Relaxed point defects in La2W3O12 (C2/c)

Each is one defect in a periodic cell, named by the atoms that it adds and removes. Nearby atoms may have rearranged, and its site needn't be the most stable one. Unless it was free, the lattice is the bulk crystal's, which may come from another functional.

La in place of one O atom (La13O71W18, charge +4, atomic moments summing to 0.9 μB), loosely relaxed in r2SCAN:
102
Lattice="0 11.8458 0 -0.0532 5.9229 -11.0504 -11.8534 5.9229 -0.0024" pbc="T T T"
O -4.631 8.245 -10.695
O -0.647 14.26 -10.723
W -2.889 7.662 -10.594
O -9.099 11.409 -10.555
O -5.393 17.235 -10.626
W -10.762 19.577 -10.614
O -8.42 14.254 -10.53
O -1.326 11.381 -10.437
O -9.071 20.373 -10.368
O -1.145 8.474 -10.255
W -6.796 13.478 -10.331
O -5.247 14.425 -10.068
La -6.841 19.27 -10.082
La -10.758 13.339 -10.001
La -2.841 13.38 -9.899
O -0.457 5.48 -9.817
O -4.476 11.416 -9.797
O -8.449 17.316 -9.821
O -2.911 6.927 -8.962
O -10.851 18.843 -8.994
O -6.921 12.554 -8.833
O -6.369 9.435 -8.705
O -10.292 15.398 -8.722
O -2.314 15.424 -8.694
W -5.04 10.525 -8.309
W -8.91 16.406 -8.314
W -0.995 16.506 -8.278
O -3.683 9.498 -7.88
O -7.568 15.328 -7.926
O -6.909 18.491 -7.746
O -11.526 21.405 -7.723
O -11.02 12.781 -7.647
O -3.097 12.921 -7.545
O -1.595 5.517 -6.784
O -5.484 11.43 -6.786
O -9.425 17.32 -6.821
La -3.153 7.438 -6.594
La -11.061 19.241 -6.614
O -8.575 8.527 -6.514
La -7.105 13.362 -6.512
W -7.076 7.562 -6.252
O -0.935 8.415 -6.31
O -0.796 11.375 -6.169
O -4.864 14.453 -6.187
O -5.449 8.343 -5.964
O -8.496 11.278 -6.03
W -11.074 13.559 -6.038
O -4.838 17.363 -6.013
W -3.166 13.681 -5.939
O -9.334 14.175 -5.947
O -1.391 14.23 -5.842
O -2.867 9.466 -5.052
O -10.516 9.281 -4.962
W -1.112 10.095 -5.011
O -6.799 15.435 -5.005
O -7.495 6.386 -4.944
O -11.302 12.241 -4.902
W -8.85 10.066 -4.822
O -3.42 12.359 -4.819
W -5.08 16.1 -4.836
O -11.257 15.212 -4.722
La -0.935 4.365 -4.615
La -4.963 10.501 -4.618
O -3.337 15.396 -4.587
La -9.076 16.197 -4.518
O -7.288 9.13 -4.346
O -2.539 6.445 -4.204
O -6.605 12.419 -4.227
O -10.626 18.358 -4.184
O -1.125 10.907 -3.436
O -5.327 5.257 -3.311
O -9.042 10.998 -3.33
O -8.415 14.41 -2.968
O -0.399 2.704 -2.894
W -6.931 13.449 -2.783
La -7.056 7.166 -2.728
W -10.868 7.525 -2.725
O -5.459 14.445 -2.647
W -2.056 6.747 -2.519
O -9.226 8.263 -2.429
O -1.298 8.325 -2.439
O -4.736 10.635 -2.262
O -0.963 5.323 -2.159
O -8.581 17.082 -2.229
O -11.254 6.471 -1.335
O -3.411 6.618 -1.349
O -7.204 12.412 -1.339
O -6.469 8.979 -1.118
La -1.003 10.384 -1.074
La -4.825 4.355 -1.031
La -8.876 10.423 -1.009
O -10.503 15.351 -0.987
O -2.62 3.37 -0.867
O -10.464 12.309 -0.664
O -2.571 12.262 -0.652
W -8.804 16.075 -0.689
O -6.437 6.322 -0.561
O -10.962 9.377 -0.616
W -4.911 9.977 -0.615
O -7.094 15.373 -0.585
W -0.891 4.114 -0.428
O -3.199 9.393 -0.373

La in place of one W atom (La13O72W17, charge -3), loosely relaxed in r2SCAN:
102
Lattice="0 11.8458 0 -0.0532 5.9229 -11.0504 -11.8534 5.9229 -0.0024" pbc="T T T"
W -6.904 13.579 -10.674
O -0.733 14.143 -10.677
O -8.647 14.183 -10.687
O -4.708 8.339 -10.642
O -5.383 17.211 -10.598
W -2.984 7.702 -10.475
O -5.2 14.361 -10.466
W -10.844 19.484 -10.519
O -1.418 11.458 -10.372
O -9.188 11.374 -10.324
O -9.1 20.237 -10.247
O -1.307 8.497 -10.104
La -2.977 13.406 -10.139
La -6.875 19.187 -10.079
O -8.481 17.266 -9.86
O -4.52 11.313 -9.831
La -10.816 13.342 -9.848
O -0.611 5.488 -9.521
O -6.896 12.854 -9.043
O -10.876 18.59 -8.969
O -3.164 6.889 -8.905
O -2.426 15.394 -8.851
O -6.297 9.306 -8.621
O -10.241 15.389 -8.566
W -4.957 10.412 -8.308
W -8.881 16.461 -8.28
W -1.011 16.2 -8.156
O -11.333 21.185 -8.216
O -7.486 15.446 -7.903
O -3.536 9.49 -7.796
O -3.076 12.826 -7.759
O -7.054 18.56 -7.719
O -10.763 12.857 -7.515
O -5.505 11.327 -6.859
O -9.387 17.364 -6.789
O -1.388 5.451 -6.743
La -6.986 13.367 -6.619
La -10.994 19.351 -6.612
La -3.025 7.323 -6.493
O -1.358 14.709 -6.473
O -8.721 8.451 -6.444
O -0.842 8.368 -6.332
O -4.628 14.11 -6.271
O -8.525 11.343 -6.234
O -4.389 17.033 -6.164
W -7.065 7.564 -6.129
O -5.347 8.15 -6.053
O -1.088 12.274 -6.069
W -2.715 13.334 -6.086
W -10.957 13.674 -5.913
O -9.107 14.159 -5.888
O -10.668 9.575 -5.231
W -8.902 10.078 -5.094
O -6.55 15.327 -5.113
W -4.751 15.703 -5.07
O -3.327 12 -4.971
O -7.279 6.304 -4.939
La -1.202 10.324 -4.793
O -11.261 12.366 -4.768
O -10.968 15.307 -4.782
O -3.142 8.931 -4.656
O -7.247 9.188 -4.737
O -3.051 14.832 -4.654
La -5.076 10.271 -4.495
La -8.875 16.223 -4.478
La -1.005 4.466 -4.444
O -6.568 12.32 -4.334
O -10.371 18.273 -4.319
O -2.607 6.453 -4.145
O -8.921 10.86 -3.488
O -4.713 4.645 -3.443
O -0.551 2.315 -3.32
O -8.247 14.272 -3.034
W -3.019 7.762 -2.923
O -0.501 11.4 -2.893
W -11.155 7.106 -2.779
W -6.915 13.153 -2.755
O -4.651 8.616 -2.641
O -1.559 8.725 -2.556
O -9.812 8.27 -2.405
O -5.102 11.178 -2.251
O -5.518 14.134 -2.318
O -8.923 16.831 -2.051
O -0.819 4.869 -2.037
O -3.249 6.68 -1.461
O -7.48 12.25 -1.286
La -4.955 4.416 -1.124
La -9.049 10.228 -1.136
O -6.758 9.303 -0.964
O -11.358 6.633 -0.949
O -2.709 3.431 -0.767
W -5.014 10.096 -0.805
La -0.953 10.521 -0.833
O -6.576 6.326 -0.744
O -10.514 12.328 -0.676
O -10.61 15.277 -0.702
O -3.254 9.628 -0.569
O -2.629 12.365 -0.595
W -8.887 16.029 -0.457
W -1.004 4.199 -0.4
O -7.143 15.407 -0.408
O -11.133 9.558 -0.147

La in place of one W atom (La13O72W17, charge -2, atomic moments summing to 0.9 μB), loosely relaxed in r2SCAN:
102
Lattice="0 11.8458 0 -0.0532 5.9229 -11.0504 -11.8534 5.9229 -0.0024" pbc="T T T"
W -6.948 13.556 -10.652
O -0.775 14.091 -10.674
O -8.686 14.174 -10.665
O -4.72 8.336 -10.647
W -3.001 7.681 -10.501
O -5.387 17.226 -10.533
W -10.864 19.477 -10.543
O -9.235 11.396 -10.356
O -1.428 11.414 -10.381
O -5.234 14.33 -10.427
O -9.118 20.241 -10.285
O -1.306 8.458 -10.148
La -3.009 13.348 -10.076
La -6.89 19.221 -10.067
O -8.488 17.276 -9.865
O -4.533 11.313 -9.839
La -10.838 13.356 -9.83
O -0.589 5.495 -9.541
O -6.93 12.809 -9.032
O -10.869 18.596 -8.988
O -3.152 6.885 -8.921
O -2.415 15.427 -8.889
O -6.324 9.326 -8.627
O -10.259 15.395 -8.582
W -4.965 10.409 -8.314
W -8.881 16.45 -8.293
W -1.006 16.216 -8.164
O -11.336 21.197 -8.249
O -7.491 15.423 -7.931
O -3.544 9.476 -7.835
O -3.043 12.819 -7.715
O -7.037 18.575 -7.712
O -10.807 12.917 -7.533
O -5.482 11.325 -6.855
O -1.38 5.474 -6.758
O -9.369 17.357 -6.804
La -10.991 19.369 -6.658
La -6.971 13.362 -6.618
La -3.022 7.36 -6.504
O -1.329 14.708 -6.484
O -8.716 8.452 -6.432
O -0.849 8.451 -6.298
O -8.515 11.363 -6.228
O -4.612 14.112 -6.235
O -4.392 17.054 -6.187
W -7.051 7.575 -6.122
O -5.337 8.178 -6.053
O -1.054 12.28 -5.97
W -2.684 13.349 -6.042
W -10.957 13.721 -5.911
O -9.104 14.156 -5.89
O -10.654 9.592 -5.256
W -8.89 10.09 -5.095
O -6.547 15.346 -5.145
W -4.746 15.725 -5.088
O -7.251 6.314 -4.929
O -3.299 12.028 -4.917
O -11.258 12.414 -4.768
O -10.948 15.351 -4.793
O -3.096 8.972 -4.681
O -7.239 9.2 -4.735
La -1.201 10.315 -4.724
O -3.02 14.873 -4.669
La -0.984 4.501 -4.469
La -5.052 10.257 -4.497
La -8.811 16.221 -4.496
O -10.334 18.301 -4.394
O -6.553 12.311 -4.313
O -2.598 6.46 -4.157
O -4.718 4.654 -3.455
O -8.934 10.846 -3.474
O -0.428 2.34 -3.371
O -8.25 14.279 -3.052
W -11.011 7.162 -2.857
W -3.04 7.721 -2.9
W -6.919 13.165 -2.754
O -4.676 8.512 -2.714
O -0.325 11.403 -2.75
O -1.61 8.751 -2.523
O -9.677 8.242 -2.375
O -5.517 14.138 -2.322
O -5.098 11.089 -2.2
O -0.838 4.854 -2.059
O -8.992 16.823 -2.074
O -3.258 6.637 -1.448
O -7.467 12.265 -1.275
La -4.967 4.424 -1.14
O -11.404 6.58 -1.07
La -9.041 10.277 -1.098
O -6.787 9.302 -0.902
O -2.72 3.402 -0.794
O -6.619 6.326 -0.747
W -5.051 10.085 -0.711
La -1.062 10.399 -0.711
O -10.533 12.317 -0.696
O -10.672 15.282 -0.675
O -2.661 12.316 -0.602
O -3.299 9.555 -0.525
W -8.928 16.037 -0.472
W -1.019 4.17 -0.426
O -7.178 15.44 -0.423
O -11.143 9.515 -0.2

W in place of one O atom (La12O71W19, charge +2), loosely relaxed in r2SCAN:
102
Lattice="0 11.8458 0 -0.0532 5.9229 -11.0504 -11.8534 5.9229 -0.0024" pbc="T T T"
O -4.608 8.204 -10.861
W -6.945 13.611 -10.565
O -8.723 14.23 -10.594
O -0.714 14.247 -10.574
W -2.898 7.729 -10.477
W -10.862 19.486 -10.512
O -5.301 17.307 -10.363
O -9.314 11.391 -10.334
O -1.296 11.421 -10.272
O -5.201 14.348 -10.319
O -9.118 20.223 -10.228
La -10.874 13.271 -10.079
La -2.939 13.381 -10.07
La -6.787 19.26 -9.942
O -1.304 8.684 -9.771
O -4.416 11.343 -9.805
O -8.49 17.31 -9.728
O -0.621 17.261 -9.745
O -6.949 12.812 -8.975
O -3.149 6.928 -8.911
O -10.879 18.7 -8.902
O -2.473 15.195 -8.56
O -10.671 15.634 -8.612
O -5.435 9.163 -8.524
W -1.078 16.267 -8.308
W -9.027 16.392 -8.28
W -4.432 10.552 -8.18
O -7.716 15.259 -8.024
W -0.772 9.559 -7.871
O -11.473 21.272 -7.923
O -2.821 9.716 -7.796
O -3.123 12.539 -7.714
O -11.84 13.567 -7.733
O -6.958 18.876 -7.567
O -1.537 5.355 -6.836
O -5.34 11.282 -6.792
O -9.272 17.333 -6.778
O -0.626 11.11 -6.71
La -7.071 13.269 -6.6
La -10.927 19.292 -6.579
La -3.172 7.288 -6.516
O -4.788 14.242 -6.387
O -8.734 8.461 -6.208
O -8.683 11.409 -6.195
O -9.363 14.261 -6.151
O -4.695 17.227 -6.231
W -3.063 13.472 -6.14
O -1.327 14.054 -6.067
W -11.161 13.868 -5.972
W -6.991 7.703 -5.915
O -5.223 8.241 -5.787
W -0.964 9.907 -5.19
O -6.701 15.336 -5.214
O -10.652 9.575 -5.067
W -4.95 15.919 -5.093
O -2.662 9.181 -5.028
W -8.906 10.154 -4.992
O -3.259 12.205 -4.963
O -11.625 12.441 -5.047
O -7.268 6.364 -4.823
O -3.221 15.148 -4.844
O -7.159 9.389 -4.711
O -11.037 15.329 -4.628
La -1.023 4.425 -4.498
La -4.855 10.313 -4.401
La -8.793 16.256 -4.416
O -2.674 6.326 -4.251
O -6.445 12.26 -4.293
O -10.457 18.265 -4.28
O -1.057 10.844 -3.559
O -4.997 4.835 -3.482
O -8.879 11.01 -3.416
O -8.375 14.13 -3.231
O -0.469 2.45 -3.14
O -4.397 8.373 -2.939
W -3.008 7.297 -2.751
W -10.901 7.379 -2.814
W -6.986 13.139 -2.791
O -9.505 8.42 -2.516
O -5.685 14.259 -2.413
O -1.572 8.229 -2.346
O -0.923 5.172 -2.095
O -4.992 10.986 -2.071
O -8.739 16.701 -2.019
O -3.424 6.322 -1.282
O -11.245 6.416 -1.31
La -1.005 10.341 -1.258
O -7.422 12.318 -1.221
La -5.054 4.411 -1.079
La -8.95 10.358 -1.062
O -2.544 3.419 -0.77
O -6.732 9.365 -0.774
O -10.586 15.22 -0.758
O -6.627 6.393 -0.66
O -10.608 12.222 -0.581
W -0.966 4.34 -0.538
O -11.233 9.357 -0.462
W -4.982 10.127 -0.501
O -2.324 12.417 -0.541
O -3.224 9.578 -0.428
W -8.888 15.994 -0.391
O -7.122 15.456 -0.152

W in place of one O atom (La12O71W19, charge +4, atomic moments summing to 1.8 μB), loosely relaxed in r2SCAN:
102
Lattice="0 11.8458 0 -0.0532 5.9229 -11.0504 -11.8534 5.9229 -0.0024" pbc="T T T"
O -4.606 8.2 -10.87
W -6.928 13.604 -10.592
O -8.702 14.225 -10.643
O -0.69 14.212 -10.555
W -2.898 7.726 -10.503
W -10.83 19.461 -10.509
O -9.284 11.392 -10.351
O -5.291 17.305 -10.366
O -5.192 14.346 -10.322
O -1.284 11.395 -10.249
O -9.093 20.212 -10.229
La -10.826 13.286 -10.113
La -2.931 13.382 -10.077
La -6.792 19.235 -9.961
O -1.293 8.684 -9.802
O -4.404 11.306 -9.755
O -8.452 17.298 -9.752
O -0.576 17.295 -9.741
O -6.936 12.826 -8.988
O -3.121 6.949 -8.912
O -10.811 18.646 -8.908
O -10.716 15.662 -8.688
O -2.452 15.288 -8.644
O -5.501 9.099 -8.502
W -1.046 16.294 -8.305
W -9.083 16.426 -8.318
W -4.469 10.461 -8.177
W -0.799 9.529 -7.957
O -7.862 15.217 -8.003
O -11.46 21.248 -7.974
O -2.834 9.691 -7.742
O -3.035 12.704 -7.718
O -11.82 13.601 -7.732
O -6.964 18.832 -7.544
O -1.51 5.351 -6.808
O -5.293 11.268 -6.792
O -9.306 17.318 -6.779
O -0.681 11.133 -6.671
La -7.054 13.249 -6.63
La -10.873 19.324 -6.623
La -3.221 7.168 -6.531
O -8.724 8.458 -6.202
O -8.653 11.417 -6.215
O -4.762 14.041 -6.182
O -4.63 17.08 -6.236
W -2.97 13.407 -6.079
O -1.3 14.105 -6.082
O -9.451 14.249 -6.078
W -11.219 13.987 -5.975
W -6.99 7.675 -5.907
O -5.208 8.202 -5.777
O -6.702 15.32 -5.232
O -10.661 9.649 -5.117
O -2.862 11.868 -5.123
O -2.567 9.205 -4.951
W -8.905 10.167 -5.011
W -1.247 10.407 -5.008
O -11.797 12.626 -5.043
W -4.931 15.822 -5.048
O -7.278 6.339 -4.811
O -3.182 15.045 -4.77
O -7.16 9.37 -4.704
O -11.433 15.425 -4.709
La -1.025 4.448 -4.464
La -4.965 10.282 -4.363
La -8.792 16.284 -4.413
O -6.449 12.245 -4.3
O -10.5 18.226 -4.301
O -2.671 6.356 -4.24
O -4.964 4.815 -3.486
O -8.867 11.031 -3.443
O -1.069 11.122 -3.394
O -8.446 14.117 -3.308
O -0.473 2.438 -3.173
O -4.384 8.369 -2.957
W -10.914 7.361 -2.828
W -7.045 13.153 -2.831
W -2.982 7.32 -2.727
O -9.52 8.415 -2.586
O -5.76 14.294 -2.463
O -1.576 8.31 -2.34
O -0.929 5.206 -2.091
O -4.952 10.972 -2.073
O -8.729 16.662 -2.038
O -3.41 6.34 -1.265
O -11.231 6.42 -1.304
O -7.44 12.333 -1.258
La -5.051 4.406 -1.089
La -8.933 10.341 -1.095
La -0.976 10.318 -1.037
O -2.53 3.409 -0.781
O -6.706 9.358 -0.797
O -6.598 6.376 -0.672
O -10.574 15.208 -0.736
O -10.582 12.213 -0.591
W -0.957 4.345 -0.546
O -11.226 9.362 -0.5
W -4.965 10.122 -0.497
O -2.334 12.395 -0.547
O -3.208 9.565 -0.405
W -8.865 15.983 -0.39
O -7.104 15.452 -0.148

W in place of one O atom (La12O71W19, charge +6), loosely relaxed in r2SCAN:
102
Lattice="0 11.8458 0 -0.0532 5.9229 -11.0504 -11.8534 5.9229 -0.0024" pbc="T T T"
O -4.584 8.179 -11.018
O -8.739 14.205 -10.693
W -2.892 7.73 -10.581
W -6.954 13.617 -10.622
O -0.693 14.047 -10.45
O -5.256 17.308 -10.355
W -10.825 19.367 -10.428
O -9.312 11.316 -10.283
O -5.205 14.354 -10.328
O -9.052 20.096 -10.25
La -10.796 13.175 -10.115
La -3.001 13.412 -10.06
La -6.716 19.238 -9.953
O -1.198 8.612 -9.826
O -1.111 11.136 -9.786
O -4.47 11.349 -9.792
O -0.604 17.249 -9.707
O -8.373 17.319 -9.739
O -3.146 7.025 -8.963
O -6.976 12.87 -9.007
O -10.653 18.549 -8.816
O -2.481 15.252 -8.598
O -10.811 15.711 -8.647
O -5.27 9.103 -8.519
W -1.032 16.216 -8.284
W -9.126 16.544 -8.319
W -0.835 9.743 -8.197
W -4.417 10.575 -8.19
O -11.422 21.17 -8.053
O -8.006 15.262 -7.999
O -2.691 9.781 -7.813
O -3.134 12.578 -7.749
O -0.427 7.895 -7.592
O -6.926 18.921 -7.527
O -1.433 5.316 -6.794
O -5.362 11.262 -6.835
O -0.68 11.277 -6.727
O -9.259 17.358 -6.733
La -3.232 7.11 -6.574
La -7.088 13.24 -6.649
La -10.855 19.362 -6.574
O -9.613 14.057 -6.297
O -4.771 14.057 -6.277
O -4.612 17.058 -6.28
O -8.642 11.392 -6.241
O -1.35 14.153 -6.206
O -8.716 8.449 -6.133
W -2.994 13.418 -6.14
W -6.944 7.713 -5.867
W -11.331 14.053 -5.947
O -5.152 8.218 -5.75
O -6.716 15.326 -5.281
O -2.437 9.232 -5.092
O -10.683 9.689 -5.128
W -1.196 10.515 -5.06
O -2.858 11.908 -5.147
W -4.941 15.807 -5.088
W -8.909 10.169 -5.022
O -11.808 12.691 -4.98
O -7.213 6.358 -4.787
O -3.21 14.993 -4.782
O -11.349 15.546 -4.763
O -7.128 9.402 -4.708
La -1.04 4.448 -4.423
La -8.731 16.34 -4.354
La -4.944 10.305 -4.345
O -6.419 12.269 -4.318
O -10.519 18.22 -4.269
O -2.648 6.346 -4.234
O -4.958 4.808 -3.534
O -8.843 11.048 -3.458
O -8.541 14.071 -3.476
O -1.102 11.11 -3.391
O -0.481 2.437 -3.185
O -4.303 8.394 -2.983
W -7.131 13.166 -2.894
W -10.92 7.371 -2.81
W -2.946 7.306 -2.712
O -9.515 8.42 -2.62
O -5.926 14.38 -2.498
O -1.526 8.281 -2.335
O -4.939 10.965 -2.056
O -8.753 16.542 -1.972
O -0.941 5.269 -1.912
O -11.212 6.411 -1.282
O -7.493 12.366 -1.301
O -3.42 6.351 -1.241
La -5.105 4.432 -1.132
La -8.889 10.335 -1.145
La -0.955 10.275 -1.049
O -6.707 9.376 -0.79
O -2.457 3.489 -0.685
O -6.622 6.386 -0.697
O -11.234 9.273 -0.567
O -2.312 12.383 -0.591
O -10.606 15.111 -0.625
W -4.946 10.123 -0.483
W -0.856 4.359 -0.409
O -3.184 9.562 -0.388
O -10.701 12.026 -0.428
W -8.871 15.899 -0.31
O -7.091 3.624 -0.046

W in place of one O atom (La12O71W19, charge +8), loosely relaxed in r2SCAN:
102
Lattice="0 11.8458 0 -0.0532 5.9229 -11.0504 -11.8534 5.9229 -0.0024" pbc="T T T"
O -3.303 15.504 -11.043
O -8.822 14.182 -10.673
O -4.645 8.485 -10.53
W -7.061 13.596 -10.533
O -9.318 20.003 -10.526
W -2.966 7.793 -10.402
O -9.381 11.234 -10.39
O -5.378 17.418 -10.375
W -11.129 19.518 -10.403
O -5.312 14.362 -10.168
La -6.976 19.259 -10.122
La -10.84 13.12 -10.034
La -3.226 13.279 -10.027
O -0.956 14.388 -9.986
O -8.678 17.285 -9.857
O -1.378 11.14 -9.8
O -1.231 8.475 -9.654
O -0.837 17.091 -9.709
O -4.534 11.216 -9.517
O -3.175 6.89 -8.897
O -7.069 12.848 -8.93
O -10.885 18.733 -8.824
O -10.985 15.715 -8.661
O -6.494 9.48 -8.611
W -1.075 15.887 -8.419
W -9.298 16.473 -8.386
W -1.158 9.888 -8.326
W -4.983 10.19 -8.097
O -8.145 15.21 -8.084
O -2.981 9.684 -8.016
O -11.307 21.38 -7.979
O -2.479 14.398 -7.913
O -6.883 18.698 -7.783
O -10.56 12.996 -7.661
O -0.815 8.485 -7.059
O -1.616 5.038 -7.022
O -0.84 11.173 -6.961
O -5.359 11.369 -6.839
O -9.338 17.387 -6.845
La -2.988 7.203 -6.552
O -5.04 8.603 -6.569
La -7.052 13.44 -6.601
O -8.514 8.612 -6.522
La -10.672 19.44 -6.517
W -6.839 7.815 -6.309
O -8.515 11.595 -6.153
W -10.963 13.828 -6.157
O -4.62 14.28 -6.215
O -4.601 17.306 -6.151
W -2.768 13.916 -6.084
O -1.009 14.282 -5.785
O -9.339 14.487 -5.744
O -2.765 12.176 -5.599
O -6.607 15.507 -5.197
O -7.082 6.613 -5.071
O -2.607 9.486 -5.1
O -10.393 9.603 -5.147
W -8.668 10.225 -5.082
W -1.271 10.634 -5.076
O -11.409 12.564 -5.048
O -11.649 15.515 -5.026
W -4.869 16.015 -5.005
O -6.93 9.436 -4.907
O -3.045 15.249 -4.723
La -0.733 4.546 -4.488
La -8.717 16.473 -4.436
O -2.421 6.379 -4.313
La -4.888 10.391 -4.347
O -6.341 12.384 -4.263
O -10.602 18.243 -4.319
O -8.72 10.924 -3.45
O -1.279 11.349 -3.469
O -4.863 4.951 -3.413
O -4.358 8.15 -3.317
O -8.236 14.351 -3.209
O -0.361 2.583 -3.097
W -2.989 7.195 -2.775
W -10.964 7.321 -2.765
W -6.905 13.282 -2.78
O -9.503 8.234 -2.42
O -1.778 8.373 -2.29
O -5.525 14.279 -2.311
O -1.096 5.322 -2.17
O -9.206 16.726 -2.108
O -4.757 10.72 -1.995
O -11.47 6.43 -1.251
O -7.399 12.298 -1.332
O -3.48 6.358 -1.191
La -8.885 10.273 -1.156
La -1.265 10.458 -1.093
La -5.158 4.462 -1.004
O -6.741 9.359 -0.699
O -2.392 3.533 -0.587
W -0.903 4.576 -0.583
O -6.67 6.366 -0.597
O -11.333 9.463 -0.572
O -2.615 12.514 -0.567
O -10.987 15.222 -0.609
O -7.375 15.381 -0.457
W -9.143 15.895 -0.536
O -11.384 12.186 -0.39
W -5.003 10.113 -0.332

W in place of one O atom (La12O71W19, charge -2), loosely relaxed in r2SCAN:
102
Lattice="0 11.8458 0 -0.0532 5.9229 -11.0504 -11.8534 5.9229 -0.0024" pbc="T T T"
O -8.647 14.204 -10.65
O -4.696 8.322 -10.619
W -6.898 13.582 -10.594
O -0.717 14.175 -10.642
W -2.971 7.682 -10.504
O -5.317 17.262 -10.521
W -10.831 19.483 -10.544
O -1.367 11.431 -10.396
O -5.214 14.4 -10.353
O -9.222 11.38 -10.291
O -9.097 20.251 -10.241
O -1.285 8.491 -10.14
La -2.954 13.366 -10.126
La -6.862 19.261 -10.025
O -4.498 11.376 -9.916
La -10.837 13.333 -9.945
O -8.451 17.293 -9.859
O -0.601 17.301 -9.688
O -6.882 12.753 -9.016
O -10.83 18.643 -8.96
O -3.072 6.889 -8.913
O -6.323 9.503 -8.662
O -2.5 15.282 -8.703
O -10.668 15.711 -8.729
W -9.057 16.437 -8.396
W -4.978 10.586 -8.323
W -1.078 16.264 -8.29
O -7.85 15.186 -8.109
O -11.521 21.169 -8
O -3.628 9.56 -7.845
O -3.134 12.639 -7.763
O -6.867 18.772 -7.676
O -11.059 13.403 -7.529
W -0.166 9.163 -7.067
O -9.218 17.357 -6.866
O -1.514 5.336 -6.805
O -5.519 11.436 -6.812
La -7.188 13.375 -6.575
La -2.977 7.493 -6.532
La -10.989 19.132 -6.539
O -8.726 8.41 -6.385
O -4.79 14.324 -6.441
O -8.777 11.406 -6.281
O -0.343 10.934 -6.18
W -3.107 13.485 -6.175
O -4.581 17.313 -6.231
W -6.957 7.7 -6.063
O -1.377 14.073 -6.146
O -5.215 8.285 -5.912
O -9.105 14.268 -5.661
W -11.006 13.79 -5.418
O -10.71 9.457 -5.254
O -6.658 15.46 -5.294
W -8.984 10.068 -5.168
W -4.913 15.99 -5.135
O -3.309 12.2 -4.997
O -7.194 6.42 -4.904
O -7.193 9.394 -4.874
O -11.655 12.215 -4.784
O -3.233 15.144 -4.837
O -2.713 9.2 -4.698
W -0.815 9.68 -4.7
La -1.022 4.37 -4.455
La -4.911 10.349 -4.549
La -8.797 16.296 -4.423
O -10.278 18.296 -4.383
O -6.518 12.342 -4.307
O -2.736 6.472 -4.215
O -10.877 15.142 -3.952
O -5.004 4.83 -3.482
O -9.005 10.801 -3.534
O -0.574 2.262 -3.268
O -0.494 11.306 -3.2
O -8.049 14.372 -2.984
W -2.97 7.67 -2.9
O -4.563 8.502 -2.935
W -11.164 18.871 -2.84
O -1.417 8.599 -2.655
W -6.796 13.176 -2.713
O -9.829 8.18 -2.409
O -5.353 14.107 -2.292
O -5.063 11.096 -2.217
O -0.895 4.892 -2.081
O -8.909 16.878 -2.005
O -3.221 6.629 -1.443
O -7.424 12.258 -1.279
La -9.031 10.195 -1.214
La -4.968 4.42 -1.119
O -11.405 6.487 -1.052
La -0.957 10.455 -1.091
O -6.716 9.311 -0.94
O -2.715 3.411 -0.791
O -6.561 6.385 -0.717
W -5.015 10.123 -0.704
O -10.508 12.295 -0.671
O -10.593 15.263 -0.714
O -3.272 9.51 -0.646
O -2.633 12.321 -0.608
W -1.007 4.183 -0.458
O -7.132 15.443 -0.388
W -8.886 16.047 -0.437
O -11.14 9.488 -0.306

W in place of one O atom (La12O71W19, charge -4), loosely relaxed in r2SCAN:
102
Lattice="0 11.8458 0 -0.0532 5.9229 -11.0504 -11.8534 5.9229 -0.0024" pbc="T T T"
O -4.694 8.238 -10.835
O -8.656 14.22 -10.687
W -2.967 7.688 -10.565
W -6.908 13.601 -10.625
O -0.68 14.248 -10.57
O -5.381 17.281 -10.467
W -10.816 19.511 -10.528
O -9.271 11.389 -10.427
O -1.329 11.434 -10.364
O -5.207 14.376 -10.377
O -1.229 8.433 -10.248
O -9.116 20.325 -10.243
La -2.967 13.36 -10.121
La -10.832 13.331 -10.001
La -6.799 19.382 -9.973
O -4.446 11.364 -9.935
O -8.437 17.319 -9.843
O -0.637 17.266 -9.749
O -3.12 6.868 -8.982
O -6.941 12.817 -9.032
O -10.847 18.674 -8.953
O -2.472 15.272 -8.657
O -10.302 15.378 -8.664
O -5.747 9.374 -8.572
W -8.887 16.392 -8.354
W -1.078 16.29 -8.294
O -3.043 9.54 -8.167
W -4.544 10.684 -8.211
O -7.503 15.352 -8.001
O -11.52 21.212 -7.953
O -3.418 12.505 -7.886
O -6.883 18.802 -7.661
O -10.978 12.908 -7.633
W -1.979 10.996 -6.947
O -9.285 17.326 -6.868
O -1.499 5.403 -6.814
O -5.551 11.301 -6.748
La -3.091 7.387 -6.576
La -6.868 13.343 -6.589
La -11.173 19.171 -6.549
O -8.711 8.438 -6.373
O -8.64 11.379 -6.242
O -4.548 14.242 -6.194
O -4.51 17.184 -6.167
O -0.943 8.265 -6.068
W -6.966 7.711 -6.032
W -2.873 13.056 -5.962
W -10.941 13.649 -5.99
O -5.192 8.242 -5.859
O -9.146 14.134 -5.906
O -1.407 14.262 -5.868
O -10.682 9.5 -5.22
O -6.635 15.259 -5.162
W -8.937 10.072 -5.124
O -11.052 15.474 -5.125
W -1.139 10.057 -4.969
W -4.833 15.901 -4.992
O -7.272 6.387 -4.942
O -7.176 9.34 -4.794
O -11.165 12.333 -4.845
La -8.801 16.253 -4.567
La -1.037 4.402 -4.461
La -4.833 10.432 -4.508
O -2.778 9.142 -4.405
O -3.503 12.451 -4.392
O -10.312 18.283 -4.414
O -6.632 12.316 -4.257
O -2.683 6.486 -4.231
O -3.233 15.464 -4.246
O -5.34 4.954 -3.48
O -8.97 10.783 -3.467
O -0.635 11.218 -3.403
O -0.512 2.294 -3.198
O -8.356 14.343 -3.024
W -11.079 7.068 -2.857
W -3.021 7.625 -2.856
W -6.966 13.273 -2.764
O -4.571 8.56 -2.729
O -9.766 8.177 -2.398
O -5.541 14.253 -2.433
O -1.493 8.321 -2.253
O -0.842 4.918 -2.071
O -5.022 11.138 -2.135
O -8.945 16.895 -2.146
O -3.383 6.5 -1.44
O -7.424 12.355 -1.272
La -4.952 4.495 -1.204
O -11.392 6.381 -1.162
La -1.014 10.401 -1.156
La -8.989 10.298 -1.142
O -6.732 9.36 -0.895
O -2.691 3.46 -0.774
O -10.592 15.228 -0.849
O -6.6 6.388 -0.735
W -5.005 10.156 -0.654
O -10.507 12.313 -0.657
O -2.586 12.344 -0.672
W -8.918 16.058 -0.571
W -0.977 4.2 -0.453
O -3.246 9.62 -0.47
O -7.172 15.471 -0.446
O -11.097 9.52 -0.29
